Relaxed crystal structures

Ba7Cu24ZnO32 (P1), relaxed in r2SCAN+U:
{"group": "P1", "cell": {"a": 9.671, "b": 9.417, "c": 12.295, "alpha": 76.5, "beta": 106.73, "gamma": 70.45}, "sites": [["Zn", "1a", 0.0624, 1.0101, 0.9586], ["Ba", "1a", 0.2448, 0.2602, 0.0003], ["Ba", "1a", 0.2549, 0.25, 0.5001], ["Ba", "1a", 0.4959, 0.5014, 0.4967], ["Ba", "1a", 0.507, 0.4936, 0.0035], ["Ba", "1a", 0.7597, 0.7522, -0.0053], ["Ba", "1a", 0.7546, 0.7483, 0.5065], ["Ba", "1a", -0.0013, 0.0061, 0.4907], ["Cu", "1a", 0.3787, 0.8705, -0.006], ["Cu", "1a", 0.1392, 0.6483, 0.0076], ["Cu", "1a", 0.003, 0.2392, 0.7461], ["Cu", "1a", 0.248, 0.5082, 0.755], ["Cu", "1a", 0.2319, -0.0051, 0.238], ["Cu", "1a", 0.5002, 0.2503, 0.2519], ["Cu", "1a", 0.6316, 0.1279, 0.5067], ["Cu", "1a", 0.3761, 0.8722, 0.4943], ["Cu", "1a", 0.2478, 0.4951, 0.2546], ["Cu", "1a", 0.487, 0.7462, 0.2444], ["Cu", "1a", 0.493, 0.2542, 0.7505], ["Cu", "1a", 0.7489, 0.4761, 0.7475], ["Cu", "1a", 0.8721, 0.354, -0.0012], ["Cu", "1a", 0.6233, 0.1202, 0.0027], ["Cu", "1a", 0.5058, 0.7368, 0.7493], ["Cu", "1a", 0.7686, 1.0267, 0.7622], ["Cu", "1a", 0.7517, 0.509, 0.2442], ["Cu", "1a", 0.9959, 0.7538, 0.2466], ["Cu", "1a", 0.1233, 0.6282, 0.5023], ["Cu", "1a", 0.8766, 0.3774, 0.4956], ["Cu", "1a", 0.7401, 0.9897, 0.2548], ["Cu", "1a", 0.0053, 0.256, 0.249], ["Cu", "1a", 1.0194, 0.7829, 0.7543], ["Cu", "1a", 0.2585, -0.0016, 0.7423], ["O", "1a", 0.3149, 0.4449, 0.1302], ["O", "1a", 0.5595, 0.6943, 0.1253], ["O", "1a", 0.9864, 0.8694, 0.8867], ["O", "1a", 0.2018, 0.0626, 0.8668], ["O", "1a", 0.1836, 0.5858, 0.8762], ["O", "1a", 0.4393, 0.8102, 0.8681], ["O", "1a", 0.0617, 0.6724, 0.1313], ["O", "1a", 0.2766, 0.9246, 0.1068], ["O", "1a", 0.5701, 0.6852, 0.625], ["O", "1a", 0.8327, 0.9687, 0.6379], ["O", "1a", 0.1891, 0.0589, 0.3683], ["O", "1a", 0.4395, 0.3059, 0.3759], ["O", "1a", 0.4193, 0.8131, 0.3624], ["O", "1a", 0.6824, 0.0623, 0.3786], ["O", "1a", 0.3245, 0.9256, 0.6238], ["O", "1a", 0.569, 0.1878, 0.6316], ["O", "1a", 0.7905, 0.9248, 0.1316], ["O", "1a", 0.0695, 0.2017, 0.1266], ["O", "1a", 0.4323, 0.3122, 0.8752], ["O", "1a", 0.6902, 0.5372, 0.8683], ["O", "1a", 0.6674, 0.0635, 0.8725], ["O", "1a", 0.9308, 0.2638, 0.8779], ["O", "1a", 0.5596, 0.1783, 0.1301], ["O", "1a", 0.8173, 0.4353, 0.123], ["O", "1a", 0.0715, 0.1942, 0.6221], ["O", "1a", 0.3094, 0.4492, 0.6307], ["O", "1a", 0.6883, 0.5661, 0.3692], ["O", "1a", 0.9362, 0.8066, 0.3741], ["O", "1a", 0.9345, 0.3246, 0.3684], ["O", "1a", 0.1818, 0.5681, 0.3747], ["O", "1a", 0.8187, 0.4241, 0.6259], ["O", "1a", 0.0635, 0.6937, 0.6308]]}

Ba7LuCu24O32 (Fmmm), relaxed in r2SCAN+U:
{"group": "Fmmm", "cell": {"a": 11.002, "b": 15.253, "c": 22.017}, "sites": [["Ba", "4a", 0, 0, 0], ["Ba", "8d", 0.25, 0, 0.25], ["Ba", "8f", 0.25, 0.25, 0.25], ["Ba", "8h", 0, 0.2552, 0], ["Lu", "4b", 0, 0, 0.5], ["Cu", "16m", 0, 0.1092, 0.3763], ["Cu", "16m", 0, 0.1239, 0.25], ["Cu", "16m", 0, 0.1274, 0.1238], ["Cu", "16o", 0.249, 0.3861, 0], ["Cu", "32p", 0.2478, 0.1184, 0.3756], ["O", "32p", 0.122, 0.0998, 0.4395], ["O", "32p", 0.1218, 0.1214, 0.3153], ["O", "32p", 0.1228, 0.1264, 0.1851], ["O", "32p", 0.1297, 0.1282, 0.0633]]}

Ba7PbCu24O32 (Fmmm), relaxed in r2SCAN+U:
{"group": "Fmmm", "cell": {"a": 11.051, "b": 15.574, "c": 22}, "sites": [["Ba", "4a", 0, 0, 0], ["Ba", "8d", 0.25, 0, 0.25], ["Ba", "8f", 0.25, 0.25, 0.25], ["Ba", "8h", 0, 0.2529, 0], ["Pb", "4b", 0, 0, 0.5], ["Cu", "16m", 0, 0.1195, 0.3764], ["Cu", "16m", 0, 0.1246, 0.2501], ["Cu", "16m", 0, 0.1257, 0.1238], ["Cu", "16o", 0.2497, 0.3787, 0], ["Cu", "32p", 0.2497, 0.1233, 0.3741], ["O", "32p", 0.1212, 0.1233, 0.314], ["O", "32p", 0.1213, 0.1257, 0.1862], ["O", "32p", 0.1279, 0.1197, 0.4368], ["O", "32p", 0.129, 0.1255, 0.0637]]}

Ba7Cu24ZrO32 (P1), relaxed in PBEsol:
{"group": "P1", "cell": {"a": 9.427, "b": 9.327, "c": 12.147, "alpha": 74.83, "beta": 104.6, "gamma": 71.31}, "sites": [["Zr", "1a", 0.0274, 0.9866, 1.015], ["Ba", "1a", 0.2456, 0.2478, 0.0031], ["Ba", "1a", 0.2444, 0.2544, 0.4944], ["Ba", "1a", 0.5031, 0.4976, 0.5075], ["Ba", "1a", 0.5006, 0.4998, -0.004], ["Ba", "1a", 0.7607, 0.752, 0.0035], ["Ba", "1a", 0.7485, 0.7527, 0.4979], ["Ba", "1a", 0, -0.0004, 0.5046], ["Cu", "1a", 0.3693, 0.8569, 0.0028], ["Cu", "1a", 0.1411, 0.6482, -0.0025], ["Cu", "1a", -0.0165, 0.2189, 0.7596], ["Cu", "1a", 0.234, 0.5065, 0.7495], ["Cu", "1a", 0.2334, -0.0174, 0.251], ["Cu", "1a", 0.5049, 0.2487, 0.2477], ["Cu", "1a", 0.6244, 0.1253, 0.5036], ["Cu", "1a", 0.3732, 0.8776, 0.4995], ["Cu", "1a", 0.2687, 0.5079, 0.252], ["Cu", "1a", 0.4945, 0.7415, 0.2527], ["Cu", "1a", 0.4769, 0.252, 0.7454], ["Cu", "1a", 0.7529, 0.4947, 0.7519], ["Cu", "1a", 0.8587, 0.3519, -0.0003], ["Cu", "1a", 0.6341, 0.1355, -0.0023], ["Cu", "1a", 0.5103, 0.7504, 0.7528], ["Cu", "1a", 0.7572, 1.0215, 0.7594], ["Cu", "1a", 0.7482, 0.4988, 0.2493], ["Cu", "1a", 1.0248, 0.776, 0.2444], ["Cu", "1a", 0.1215, 0.6307, 0.4946], ["Cu", "1a", 0.8778, 0.3713, 0.5056], ["Cu", "1a", 0.7613, 1.007, 0.2473], ["Cu", "1a", -0.0071, 0.2398, 0.2514], ["Cu", "1a", 0.9917, 0.7619, 0.7508], ["Cu", "1a", 0.2494, -0.0048, 0.7531], ["O", "1a", 0.3179, 0.439, 0.1268], ["O", "1a", 0.5661, 0.6888, 0.1302], ["O", "1a", 0.9534, 0.8707, 0.896], ["O", "1a", 0.1725, 0.0368, 0.8839], ["O", "1a", 0.1641, 0.5702, 0.8698], ["O", "1a", 0.4401, 0.8152, 0.8724], ["O", "1a", 0.102, 0.7148, 0.1271], ["O", "1a", 0.2726, 0.9231, 0.1184], ["O", "1a", 0.5613, 0.6995, 0.6234], ["O", "1a", 0.8168, 0.9535, 0.6381], ["O", "1a", 0.184, 0.0601, 0.3716], ["O", "1a", 0.4414, 0.308, 0.3722], ["O", "1a", 0.4276, 0.8129, 0.3702], ["O", "1a", 0.6852, 0.0658, 0.376], ["O", "1a", 0.3228, 0.934, 0.6315], ["O", "1a", 0.5584, 0.1815, 0.6317], ["O", "1a", 0.8607, 0.9652, 0.1041], ["O", "1a", 0.0478, 0.1591, 0.1254], ["O", "1a", 0.418, 0.3179, 0.8685], ["O", "1a", 0.699, 0.5637, 0.8728], ["O", "1a", 0.6546, 0.0709, 0.8672], ["O", "1a", 0.9183, 0.2334, 0.8951], ["O", "1a", 0.569, 0.1772, 0.1262], ["O", "1a", 0.8157, 0.4281, 0.1282], ["O", "1a", 0.0648, 0.1835, 0.6366], ["O", "1a", 0.2989, 0.4429, 0.6275], ["O", "1a", 0.6937, 0.5582, 0.377], ["O", "1a", 0.9439, 0.8233, 0.3636], ["O", "1a", 0.9322, 0.3189, 0.3732], ["O", "1a", 0.1895, 0.5768, 0.3674], ["O", "1a", 0.8157, 0.4163, 0.638], ["O", "1a", 0.0555, 0.6858, 0.6205]]}

Ba7Cu24SnO32 (Fmm2), relaxed in r2SCAN+U:
{"group": "Fmm2", "cell": {"a": 11.041, "b": 21.981, "c": 15.79}, "sites": [["Ba", "4a", 0, 0, 0], ["Ba", "4a", 0, 0, 0.2412], ["Ba", "4a", 0, 0, 0.4959], ["Ba", "8b", 0.25, 0.25, 0.2409], ["Ba", "8b", 0.25, 0.25, 0.4939], ["Cu", "8c", 0, 0.1221, 0.6182], ["Cu", "8c", 0, 0.1244, 0.1193], ["Cu", "8c", 0, 0.1236, 0.3666], ["Cu", "8c", 0, 0.1246, 0.8646], ["Cu", "8c", 0, 0.2492, 0.6185], ["Cu", "8c", 0, 0.2497, 0.3675], ["Cu", "8d", 0.2464, 0, 0.6175], ["Cu", "8d", 0.2483, 0, 0.3633], ["Cu", "16e", 0.2493, 0.1263, 0.1149], ["Cu", "16e", 0.2487, 0.1259, 0.864], ["Sn", "4a", 0, 0, 0.7746], ["O", "16e", 0.1215, 0.1861, 0.368], ["O", "16e", 0.1212, 0.1859, 0.6198], ["O", "16e", 0.1214, 0.1869, 0.1184], ["O", "16e", 0.1217, 0.1861, 0.8681], ["O", "16e", 0.123, 0.061, 0.86], ["O", "16e", 0.1279, 0.0635, 0.1178], ["O", "16e", 0.1306, 0.0643, 0.3633], ["O", "16e", 0.1316, 0.065, 0.6053]]}

Ba7Cu24ScO32 (Cm), relaxed in r2SCAN+U:
{"group": "Cm", "cell": {"a": 10.99, "b": 21.979, "c": 9.257, "beta": 123.91}, "sites": [["Ba", "2a", 0, 0, 0], ["Ba", "2a", 0.2595, 0, 0.5106], ["Ba", "2a", 0.5214, 0, 0.0111], ["Ba", "4b", 0.0118, 0.2488, 0.5063], ["Ba", "4b", 0.2624, 0.2534, 0.0092], ["Cu", "2a", 0.1464, 0, 0.7711], ["Cu", "2a", 0.3794, 0, 0.262], ["Cu", "2a", 0.6267, 0, 0.7194], ["Cu", "2a", 0.9018, 0, 0.311], ["Cu", "4b", 0.1295, 0.1239, 0.2569], ["Cu", "4b", 0.1319, 0.2502, 0.2573], ["Cu", "4b", 0.1317, 0.3754, 0.7261], ["Cu", "4b", 0.1465, 0.376, 0.2942], ["Cu", "4b", 0.152, 0.1263, 0.7757], ["Cu", "4b", 0.3823, 0.3785, 0.7267], ["Cu", "4b", 0.3828, 0.1248, 0.2604], ["Cu", "4b", 0.3902, 0.3763, 0.2852], ["Cu", "4b", 0.3906, 0.2508, 0.755], ["Cu", "4b", 0.397, 0.1241, 0.7637], ["Sc", "2a", 0.7062, 0, 0.4636], ["O", "4b", 0.0042, 0.1845, 0.2511], ["O", "4b", 0.0056, 0.0629, 0.272], ["O", "4b", 0.0061, 0.3156, 0.2517], ["O", "4b", 0.016, 0.1858, 0.7641], ["O", "4b", 0.0171, 0.3146, 0.7601], ["O", "4b", 0.0236, 0.4411, 0.2902], ["O", "4b", 0.0255, 0.4366, 0.7573], ["O", "4b", 0.0346, 0.0643, 0.7831], ["O", "4b", 0.2324, 0.44, 0.673], ["O", "4b", 0.2531, 0.1858, 0.2556], ["O", "4b", 0.2547, 0.0638, 0.2519], ["O", "4b", 0.2589, 0.3163, 0.7268], ["O", "4b", 0.2619, 0.3159, 0.2755], ["O", "4b", 0.2729, 0.1868, 0.7599], ["O", "4b", 0.2771, 0.0636, 0.7805], ["O", "4b", 0.286, 0.44, 0.3416]]}

Ba7SrCu24O32 (Fmmm), relaxed in r2SCAN+U:
{"group": "Fmmm", "cell": {"a": 11.044, "b": 15.546, "c": 21.993}, "sites": [["Ba", "4a", 0, 0, 0], ["Ba", "8d", 0.25, 0, 0.25], ["Ba", "8f", 0.25, 0.25, 0.25], ["Ba", "8h", 0, 0.2532, 0], ["Sr", "4b", 0, 0, 0.5], ["Cu", "16m", 0, 0.1187, 0.3764], ["Cu", "16m", 0, 0.1247, 0.25], ["Cu", "16m", 0, 0.1262, 0.1238], ["Cu", "16o", 0.2495, 0.3793, 0], ["Cu", "32p", 0.2493, 0.1229, 0.3743], ["O", "32p", 0.1211, 0.1234, 0.314], ["O", "32p", 0.1214, 0.1259, 0.1861], ["O", "32p", 0.1274, 0.1163, 0.437], ["O", "32p", 0.129, 0.1263, 0.0636]]}

Ba7Cu24MgO32 (Cm), relaxed in r2SCAN+U:
{"group": "Cm", "cell": {"a": 10.99, "b": 21.91, "c": 9.276, "beta": 123.95}, "sites": [["Ba", "2a", 0, 0, 0], ["Ba", "2a", 0.2644, 0, 0.5057], ["Ba", "2a", 0.5291, 0, 0.023], ["Ba", "4b", 0.0125, 0.2513, 0.5101], ["Ba", "4b", 0.2636, 0.2535, 0.0113], ["Cu", "2a", 0.1454, 0, 0.7578], ["Cu", "2a", 0.378, 0, 0.2456], ["Cu", "2a", 0.6272, 0, 0.7135], ["Cu", "2a", 0.8978, 0, 0.2991], ["Cu", "4b", 0.128, 0.1238, 0.2545], ["Cu", "4b", 0.1344, 0.2508, 0.2633], ["Cu", "4b", 0.1368, 0.3757, 0.736], ["Cu", "4b", 0.1425, 0.1253, 0.7588], ["Cu", "4b", 0.1429, 0.3788, 0.2908], ["Cu", "4b", 0.3725, 0.1263, 0.2416], ["Cu", "4b", 0.381, 0.3767, 0.7285], ["Cu", "4b", 0.3932, 0.25, 0.7606], ["Cu", "4b", 0.3933, 0.3756, 0.2923], ["Cu", "4b", 0.3957, 0.1233, 0.7617], ["Mg", "2a", 0.8236, 0, 0.5531], ["O", "4b", 0.0007, 0.0633, 0.2625], ["O", "4b", 0.008, 0.1855, 0.2581], ["O", "4b", 0.0092, 0.0605, 0.737], ["O", "4b", 0.0091, 0.3142, 0.2542], ["O", "4b", 0.0174, 0.1856, 0.7657], ["O", "4b", 0.0194, 0.3149, 0.7672], ["O", "4b", 0.0209, 0.4369, 0.7474], ["O", "4b", 0.2423, 0.4388, 0.6919], ["O", "4b", 0.2488, 0.0636, 0.2391], ["O", "4b", 0.252, 0.1869, 0.2582], ["O", "4b", 0.2653, 0.3147, 0.7437], ["O", "4b", 0.266, 0.3159, 0.2911], ["O", "4b", 0.2692, 0.0638, 0.7656], ["O", "4b", 0.2732, 0.1862, 0.7626], ["O", "4b", 0.2924, 0.4394, 0.341], ["O", "4b", 0.4879, 0.0646, 0.2309]]}

Ba7Cu24CoO32 (Fmm2), relaxed in r2SCAN+U:
{"group": "Fmm2", "cell": {"a": 15.463, "b": 21.922, "c": 11.058}, "sites": [["Ba", "4a", 0, 0, 0], ["Ba", "8b", 0.25, 0.25, 0.2436], ["Ba", "8c", 0, 0.2473, 0.2431], ["Ba", "8d", 0.2433, 0, 0.4949], ["Cu", "8d", 0.1194, 0, 0.7485], ["Cu", "8d", 0.1229, 0, 0.2466], ["Cu", "16e", 0.1122, 0.1216, 0.4916], ["Cu", "16e", 0.1152, 0.1255, 0.7428], ["Cu", "16e", 0.1239, 0.249, 0.4933], ["Cu", "16e", 0.1274, 0.1243, 0.9933], ["Cu", "16e", 0.1286, 0.126, 0.243], ["Co", "4a", 0, 0, 0.5788], ["O", "16e", 0.0987, 0.0602, 0.6209], ["O", "16e", 0.1171, 0.1839, 0.6136], ["O", "16e", 0.1239, 0.1855, 0.373], ["O", "16e", 0.126, 0.0642, 0.865], ["O", "16e", 0.1256, 0.1865, 0.8711], ["O", "16e", 0.1276, 0.0637, 0.1219], ["O", "16e", 0.1279, 0.187, 0.1139], ["O", "16e", 0.1308, 0.0644, 0.3634]]}

Ba7Cu24MgO32 (Fmm2), relaxed in HSE06:
{"group": "Fmm2", "cell": {"a": 15.603, "b": 21.913, "c": 11.045}, "sites": [["Ba", "4a", 0, 0, 0], ["Ba", "8b", 0.25, 0.25, 0.2433], ["Ba", "8c", 0, 0.2476, 0.2423], ["Ba", "8d", 0.2443, 0, 0.4924], ["Cu", "8d", 0.1192, 0, 0.7469], ["Cu", "8d", 0.1239, 0, 0.2458], ["Cu", "16e", 0.1137, 0.1218, 0.4915], ["Cu", "16e", 0.116, 0.1255, 0.7417], ["Cu", "16e", 0.1241, 0.2491, 0.4925], ["Cu", "16e", 0.1275, 0.1242, 0.9925], ["Cu", "16e", 0.1283, 0.126, 0.2426], ["Mg", "4a", 0, 0, 0.5715], ["O", "16e", 0.0985, 0.0604, 0.6207], ["O", "16e", 0.1178, 0.1843, 0.6129], ["O", "16e", 0.1237, 0.1857, 0.3723], ["O", "16e", 0.1262, 0.0641, 0.8635], ["O", "16e", 0.1258, 0.1864, 0.8706], ["O", "16e", 0.1274, 0.0637, 0.1214], ["O", "16e", 0.128, 0.1869, 0.1132], ["O", "16e", 0.1308, 0.0642, 0.3632]]}
